Relaxed crystal structures

KHf2(AsO4)3 (R-3c), relaxed in r2SCAN:
{"group": "R-3c", "cell": {"a": 9.074, "c": 24.424}, "sites": [["K", "6b", 0, 0, 0], ["Hf", "12c", 0, 0, 0.1474], ["As", "18e", 0.2843, 0, 0.25], ["O", "36f", 0.1597, -0.0458, 0.1946], ["O", "36f", 0.1908, 0.1625, 0.0946]]}

SrHfTeO6 (P312), relaxed in PBE0:
{"group": "P312", "cell": {"a": 5.379, "c": 5.308}, "sites": [["Sr", "1a", 0, 0, 0], ["Hf", "1d", "1/3", "2/3", 0.5], ["Te", "1f", "2/3", "1/3", 0.5], ["O", "6l", 0.3886, 0.0226, 0.2962]]}

Hf2O(AsO4)2 (C2/m), relaxed in r2SCAN:
{"group": "C2/m", "cell": {"a": 13.945, "b": 6.826, "c": 10.347, "beta": 132.35}, "sites": [["Hf", "4i", 0.0561, 0, 0.4067], ["Hf", "4i", 0.3158, 0, 0.8602], ["As", "4i", 0.1701, 0, 0.0436], ["As", "4i", 0.4129, 0, 0.6615], ["O", "4i", 0.0204, 0, 0.8426], ["O", "4i", 0.1149, 0, 0.6569], ["O", "4i", 0.2622, 0, 0.5945], ["O", "4i", 0.2828, 0, 0.0272], ["O", "4i", 0.4871, 0, 0.8761], ["O", "8j", 0.0636, 0.3013, 0.405], ["O", "8j", 0.1865, 0.2003, 0.1503]]}

Hf3SnO2(AsO4)4 (Cm), relaxed in r2SCAN:
{"group": "Cm", "cell": {"a": 13.902, "b": 6.812, "c": 10.294, "beta": 132.42}, "sites": [["Sn", "2a", 0.0558, 0, 0.4054], ["Hf", "2a", 0.9422, 0, 0.5913], ["Hf", "2a", 0.3165, 0, 0.8596], ["Hf", "2a", 0.6844, 0, 0.1398], ["As", "2a", 0.1707, 0, 0.0446], ["As", "2a", 0.8363, 0, 0.9634], ["As", "2a", 0.4108, 0, 0.6557], ["As", "2a", 0.5853, 0, 0.3399], ["O", "2a", 0.0207, 0, 0.8418], ["O", "2a", 0.9914, 0, 0.1629], ["O", "2a", 0.1149, 0, 0.6525], ["O", "2a", 0.8835, 0, 0.3414], ["O", "2a", 0.2594, 0, 0.59], ["O", "2a", 0.7373, 0, 0.4078], ["O", "2a", 0.2823, 0, 0.0259], ["O", "2a", 0.7221, 0, 0.9772], ["O", "2a", 0.4856, 0, 0.8717], ["O", "2a", 0.5131, 0, 0.1246], ["O", "4b", 0.0601, 0.3036, 0.4087], ["O", "4b", 0.9354, 0.3013, 0.5906], ["O", "4b", 0.1865, 0.2003, 0.1511], ["O", "4b", 0.8189, 0.1999, 0.8549]]}

Hf4SbO6(AsO4)3 (Cm), relaxed in r2SCAN:
{"group": "Cm", "cell": {"a": 14.082, "b": 6.89, "c": 10.63, "beta": 133.4}, "sites": [["Hf", "2a", 0.0561, 0, 0.4067], ["Hf", "2a", 0.9439, 0, 0.5858], ["Hf", "2a", 0.3122, 0, 0.8596], ["Hf", "2a", 0.6804, 0, 0.1445], ["As", "2a", 0.1633, 0, 0.0331], ["As", "2a", 0.8167, 0, 0.9518], ["Sb", "2a", 0.4302, 0, 0.6745], ["As", "2a", 0.5862, 0, 0.3395], ["O", "2a", 0.0131, 0, 0.8295], ["O", "2a", 0.9651, 0, 0.1551], ["O", "2a", 0.1143, 0, 0.6505], ["O", "2a", 0.8815, 0, 0.3375], ["O", "2a", 0.2612, 0, 0.597], ["O", "2a", 0.7365, 0, 0.4025], ["O", "2a", 0.276, 0, 0.0197], ["O", "2a", 0.695, 0, 0.9522], ["O", "2a", 0.4862, 0, 0.8939], ["O", "2a", 0.51, 0, 0.1279], ["O", "4b", 0.066, 0.3007, 0.4051], ["O", "4b", 0.9439, 0.2917, 0.5815], ["O", "4b", 0.1795, 0.2003, 0.1371], ["O", "4b", 0.8059, 0.2003, 0.8528]]}

Hf3GeO2(AsO4)4 (Cm), relaxed in r2SCAN:
{"group": "Cm", "cell": {"a": 13.789, "b": 6.746, "c": 10.128, "beta": 132.77}, "sites": [["Ge", "2a", 0.0527, 0, 0.4099], ["Hf", "2a", 0.942, 0, 0.5891], ["Hf", "2a", 0.318, 0, 0.8574], ["Hf", "2a", 0.6833, 0, 0.1398], ["As", "2a", 0.1728, 0, 0.0492], ["As", "2a", 0.8434, 0, 0.9774], ["As", "2a", 0.4031, 0, 0.6431], ["As", "2a", 0.5851, 0, 0.3472], ["O", "2a", 0.0204, 0, 0.8427], ["O", "2a", 0.9997, 0, 0.1883], ["O", "2a", 0.1137, 0, 0.6413], ["O", "2a", 0.8891, 0, 0.3386], ["O", "2a", 0.2503, 0, 0.5768], ["O", "2a", 0.7388, 0, 0.4131], ["O", "2a", 0.2823, 0, 0.0258], ["O", "2a", 0.7196, 0, 0.9737], ["O", "2a", 0.4826, 0, 0.8659], ["O", "2a", 0.5138, 0, 0.1277], ["O", "4b", 0.0614, 0.2963, 0.416], ["O", "4b", 0.934, 0.3018, 0.5833], ["O", "4b", 0.189, 0.1999, 0.159], ["O", "4b", 0.8289, 0.1987, 0.8671]]}

Hf3TiO2(AsO4)4 (Cm), relaxed in r2SCAN:
{"group": "Cm", "cell": {"a": 13.831, "b": 6.768, "c": 10.19, "beta": 132.4}, "sites": [["Ti", "2a", 0.0509, 0, 0.4054], ["Hf", "2a", 0.9447, 0, 0.5918], ["Hf", "2a", 0.316, 0, 0.8557], ["Hf", "2a", 0.6807, 0, 0.1368], ["As", "2a", 0.1719, 0, 0.0465], ["As", "2a", 0.8346, 0, 0.9634], ["As", "2a", 0.407, 0, 0.6504], ["As", "2a", 0.5868, 0, 0.3437], ["O", "2a", 0.0202, 0, 0.8431], ["O", "2a", 0.985, 0, 0.1722], ["O", "2a", 0.1144, 0, 0.6497], ["O", "2a", 0.8898, 0, 0.3387], ["O", "2a", 0.2567, 0, 0.5856], ["O", "2a", 0.7384, 0, 0.4066], ["O", "2a", 0.2831, 0, 0.0267], ["O", "2a", 0.7165, 0, 0.9705], ["O", "2a", 0.4856, 0, 0.871], ["O", "2a", 0.5125, 0, 0.125], ["O", "4b", 0.0648, 0.2955, 0.4111], ["O", "4b", 0.9356, 0.3015, 0.5877], ["O", "4b", 0.1887, 0.2001, 0.1561], ["O", "4b", 0.8205, 0.1991, 0.8552]]}

Hf3GeNbO6(AsO4)3 (Cm), relaxed in r2SCAN:
{"group": "Cm", "cell": {"a": 13.907, "b": 6.813, "c": 10.203, "beta": 132.27}, "sites": [["Nb", "2a", 0.0517, 0, 0.399], ["Hf", "2a", 0.9453, 0, 0.5965], ["Hf", "2a", 0.3154, 0, 0.86], ["Hf", "2a", 0.6789, 0, 0.1261], ["As", "2a", 0.1746, 0, 0.0524], ["Ge", "2a", 0.8242, 0, 0.9413], ["As", "2a", 0.4072, 0, 0.6499], ["As", "2a", 0.5903, 0, 0.3425], ["O", "2a", 0.0248, 0, 0.8475], ["O", "2a", 0.9804, 0, 0.1681], ["O", "2a", 0.1125, 0, 0.6494], ["O", "2a", 0.8894, 0, 0.3392], ["O", "2a", 0.2534, 0, 0.5734], ["O", "2a", 0.7408, 0, 0.4109], ["O", "2a", 0.2862, 0, 0.0343], ["O", "2a", 0.7126, 0, 0.9682], ["O", "2a", 0.4813, 0, 0.8671], ["O", "2a", 0.5139, 0, 0.1255], ["O", "4b", 0.0652, 0.2985, 0.4095], ["O", "4b", 0.9354, 0.301, 0.5882], ["O", "4b", 0.1889, 0.2005, 0.1593], ["O", "4b", 0.8166, 0.209, 0.8416]]}

Hf3SnO2(AsO4)4 (C2/m), relaxed in r2SCAN:
{"group": "C2/m", "cell": {"a": 13.909, "b": 6.809, "c": 20.582, "beta": 132.41}, "sites": [["Sn", "4i", 0.0561, 0, 0.954], ["Hf", "4i", 0.0561, 0, 0.4531], ["Hf", "4i", 0.3165, 0, 0.178], ["Hf", "4i", 0.3168, 0, 0.6822], ["As", "4i", 0.1692, 0, 0.7731], ["As", "4i", 0.164, 0, 0.2666], ["As", "4i", 0.4117, 0, 0.0762], ["As", "4i", 0.4134, 0, 0.5815], ["O", "4i", 0.0089, 0, 0.1671], ["O", "4i", 0.0192, 0, 0.6717], ["O", "4i", 0.1164, 0, 0.0768], ["O", "4i", 0.1157, 0, 0.5793], ["O", "4i", 0.26, 0, 0.0437], ["O", "4i", 0.2626, 0, 0.5481], ["O", "4i", 0.2822, 0, 0.7649], ["O", "4i", 0.2766, 0, 0.2584], ["O", "4i", 0.485, 0, 0.1842], ["O", "4i", 0.4882, 0, 0.6895], ["O", "8j", 0.0615, 0.3031, 0.9568], ["O", "8j", 0.0631, 0.3016, 0.4522], ["O", "8j", 0.1851, 0.2002, 0.8264], ["O", "8j", 0.1818, 0.1999, 0.3211]]}

Hf3SnO2(AsO4)4 (Cm), relaxed in r2SCAN:
{"group": "Cm", "cell": {"a": 13.811, "b": 6.798, "c": 10.492, "beta": 132.89}, "sites": [["Hf", "2a", 0.0561, 0, 0.4067], ["Hf", "2a", 0.9481, 0, 0.5997], ["Sn", "2a", 0.3161, 0, 0.8865], ["Hf", "2a", 0.6812, 0, 0.1472], ["As", "2a", 0.162, 0, 0.0486], ["As", "2a", 0.8189, 0, 0.9571], ["As", "2a", 0.4097, 0, 0.6585], ["As", "2a", 0.5839, 0, 0.3461], ["O", "2a", 0.016, 0, 0.8431], ["O", "2a", 0.9708, 0, 0.1565], ["O", "2a", 0.1229, 0, 0.6589], ["O", "2a", 0.8813, 0, 0.349], ["O", "2a", 0.2453, 0, 0.5216], ["O", "2a", 0.7383, 0, 0.4176], ["O", "2a", 0.287, 0, 0.0527], ["O", "2a", 0.7056, 0, 0.9752], ["O", "2a", 0.4582, 0, 0.8601], ["O", "2a", 0.5125, 0, 0.1323], ["O", "4b", 0.0526, 0.3028, 0.4031], ["O", "4b", 0.9573, 0.3001, 0.623], ["O", "4b", 0.1749, 0.201, 0.1509], ["O", "4b", 0.8027, 0.2005, 0.8498]]}
